Relaxed structures: Fm-3m HoAs(100) on F-43m ZnS(110)

6 cells of HoAs(100) on 5 of ZnS(110), with [01-3] along [1-11]; the film is strained by +4.2% and −1.8% in the plane and −0.1% along its normal. The learned potential PET-MAD placed the film on the substrate, for up to three pairs of terminations. DFT then relaxed up to 6 Å on each side of the interface, with the rest of the substrate held and the rest of the film rigid, and the same atoms of each slab alone.

The interface (24 As, 24 Ho, 50 S and 50 Zn atoms), relaxed in r2SCAN+rVV10:
148
Lattice="-7.595 5.3705 0 -3.7975 -10.7409 0 0 0 43.2" pbc="T T F"
S -7.597 -6.62 7.327
S -3.799 -6.62 7.327
S -7.597 -1.25 7.327
S -3.799 -1.25 7.327
S -7.597 4.121 7.327
Zn -5.699 -7.673 7.893
Zn -9.497 -2.303 7.893
Zn -5.699 -2.303 7.893
Zn -1.902 -2.303 7.893
Zn -5.699 3.068 7.893
Zn -7.593 -5.374 9.268
Zn -3.796 -5.375 9.268
Zn -7.593 -0.004 9.268
Zn -3.796 -0.004 9.268
Zn -7.593 5.366 9.268
S -5.695 -9.398 9.369
S -9.493 -4.027 9.369
S -5.695 -4.027 9.369
S -1.898 -4.027 9.369
S -5.695 1.343 9.369
S -7.594 -6.694 11.226
S -3.796 -6.694 11.226
S -7.594 -1.324 11.226
S -3.796 -1.323 11.226
S -7.594 4.047 11.226
Zn -5.695 -8.045 11.275
Zn -9.493 -2.675 11.275
Zn -5.695 -2.675 11.275
Zn -1.898 -2.675 11.275
Zn -5.695 2.696 11.275
Zn -7.595 -5.37 13.146
Zn -3.797 -5.37 13.146
S -9.494 -4.028 13.146
S -5.696 -4.028 13.146
S -1.899 -4.028 13.146
Zn -7.595 0 13.146
Zn -3.797 0 13.146
Zn 0 0 13.146
S -5.696 1.343 13.146
S -1.899 1.343 13.146
Zn -5.696 -8.056 15.045
S -7.595 -6.713 15.045
S -3.797 -6.713 15.045
Zn -9.494 -2.685 15.045
Zn -5.696 -2.685 15.045
Zn -1.899 -2.685 15.045
S -7.595 -1.343 15.045
S -3.797 -1.343 15.045
Zn -5.696 2.685 15.045
S -7.595 4.028 15.045
Zn -7.595 -5.37 16.944
Zn -3.797 -5.37 16.944
S -9.494 -4.028 16.944
S -5.696 -4.028 16.944
S -1.899 -4.028 16.944
Zn -7.595 0 16.944
Zn -3.797 0 16.944
Zn 0 0 16.944
S -5.696 1.343 16.944
S -1.899 1.343 16.944
Zn -5.696 -8.056 18.842
S -7.595 -6.713 18.842
S -3.797 -6.713 18.842
Zn -9.494 -2.685 18.842
Zn -5.696 -2.685 18.842
Zn -1.899 -2.685 18.842
S -7.595 -1.343 18.842
S -3.797 -1.343 18.842
Zn -5.696 2.685 18.842
S -7.595 4.028 18.842
S -5.675 -9.376 20.733
Zn -11.371 -5.355 20.745
Zn -7.619 -5.356 20.739
S -5.682 -4.088 20.7
S -1.91 -4.086 20.7
Zn -7.59 -0.016 20.71
Zn -3.802 0.062 20.718
S -5.72 1.37 20.749
S -9.495 -3.993 20.765
Zn -3.794 -5.473 20.851
Zn -1.836 -2.603 22.449
Zn -5.71 -2.704 22.538
S -3.811 -1.42 22.505
Zn -5.74 -8.054 22.647
S -7.572 -6.674 22.645
S -7.652 -1.411 22.615
Zn -5.675 2.764 22.654
S -7.588 4.109 22.676
Zn -9.546 -2.817 22.795
S -3.768 -6.72 22.899
Zn -7.574 0.417 23.912
S -5.634 -3.964 24.442
S -5.597 1.292 24.438
S -2.23 1.302 24.447
S -1.731 -3.671 24.479
Zn -3.962 -0.338 24.494
Zn -7.362 -5.502 24.65
S -9.498 -4.351 24.568
Zn -0.25 0.147 24.622
Zn -3.591 -5.05 24.671
As -6.632 -6.447 26.933
As -4.561 -1.115 26.899
Ho -3.755 1.628 26.92
Ho -5.667 -3.745 27.131
Ho -1.747 -2.135 27.11
Ho -3.658 -7.492 27.216
Ho -9.43 -5.494 27.183
As -2.878 -4.848 27.171
As -8.396 -2.747 27.216
As -0.823 0.538 27.193
As -6.586 2.581 27.225
Ho -7.466 -0.142 27.252
Ho -6.59 -6.474 29.946
Ho -4.601 -1.098 29.941
As -3.685 1.578 29.913
Ho -4.675 -10.101 29.998
As -3.753 -7.413 29.992
As -9.376 -5.564 30.026
Ho -2.808 -4.715 29.997
As -5.598 -3.784 29.996
Ho -8.422 -2.895 30.006
As -1.838 -2.054 29.979
As -7.469 -0.195 30.012
Ho -6.523 2.481 30.002
As -4.656 -10.065 32.833
As -6.555 -6.484 32.833
As -2.757 -4.694 32.833
As -8.454 -2.904 32.833
As -4.656 -1.114 32.833
As -6.555 2.466 32.833
Ho -3.704 -7.38 32.863
Ho -9.4 -5.59 32.863
Ho -5.603 -3.8 32.863
Ho -1.805 -2.01 32.863
Ho -7.502 -0.22 32.863
Ho -3.704 1.57 32.863
Ho -4.657 -10.063 35.654
Ho -6.556 -6.482 35.654
Ho -2.758 -4.692 35.654
Ho -8.454 -2.902 35.654
Ho -4.657 -1.112 35.654
Ho -6.556 2.469 35.654
As -3.705 -7.378 35.798
As -9.401 -5.588 35.798
As -5.604 -3.798 35.798
As -1.806 -2.008 35.798
As -7.502 -0.218 35.798
As -3.705 1.572 35.798

The strained slab of Fm-3m HoAs(100) alone (24 As and 24 Ho atoms), relaxed in r2SCAN+rVV10:
48
Lattice="-7.595 5.3705 0 -3.7975 -10.7409 0 0 0 22.4" pbc="T T F"
As -4.654 -10.063 6.848
As -6.553 -6.482 6.848
As -2.755 -4.692 6.848
As -8.452 -2.902 6.848
As -4.654 -1.112 6.848
As -6.553 2.468 6.848
Ho -3.706 -7.377 7.013
Ho -9.402 -5.587 7.013
Ho -5.605 -3.797 7.013
Ho -1.807 -2.007 7.013
Ho -7.503 -0.216 7.013
Ho -3.706 1.574 7.013
Ho -4.655 -10.064 9.758
As -3.705 -7.378 9.8
Ho -6.554 -6.483 9.758
As -9.402 -5.588 9.8
Ho -2.756 -4.693 9.758
As -5.604 -3.798 9.8
Ho -8.452 -2.903 9.758
As -1.807 -2.008 9.8
Ho -4.655 -1.113 9.758
As -7.503 -0.218 9.8
As -3.705 1.572 9.8
Ho -6.554 2.467 9.758
As -4.656 -10.065 12.635
As -6.555 -6.484 12.635
As -2.757 -4.694 12.635
As -8.454 -2.904 12.635
As -4.656 -1.114 12.635
As -6.555 2.466 12.635
Ho -3.704 -7.38 12.664
Ho -9.4 -5.59 12.664
Ho -5.603 -3.8 12.664
Ho -1.805 -2.01 12.664
Ho -7.502 -0.22 12.664
Ho -3.704 1.57 12.664
Ho -4.657 -10.063 15.455
Ho -6.556 -6.482 15.455
Ho -2.758 -4.692 15.455
Ho -8.454 -2.902 15.455
Ho -4.657 -1.112 15.455
Ho -6.556 2.468 15.455
As -3.705 -7.378 15.599
As -9.401 -5.588 15.599
As -5.604 -3.798 15.599
As -1.806 -2.008 15.599
As -7.502 -0.218 15.599
As -3.705 1.572 15.599
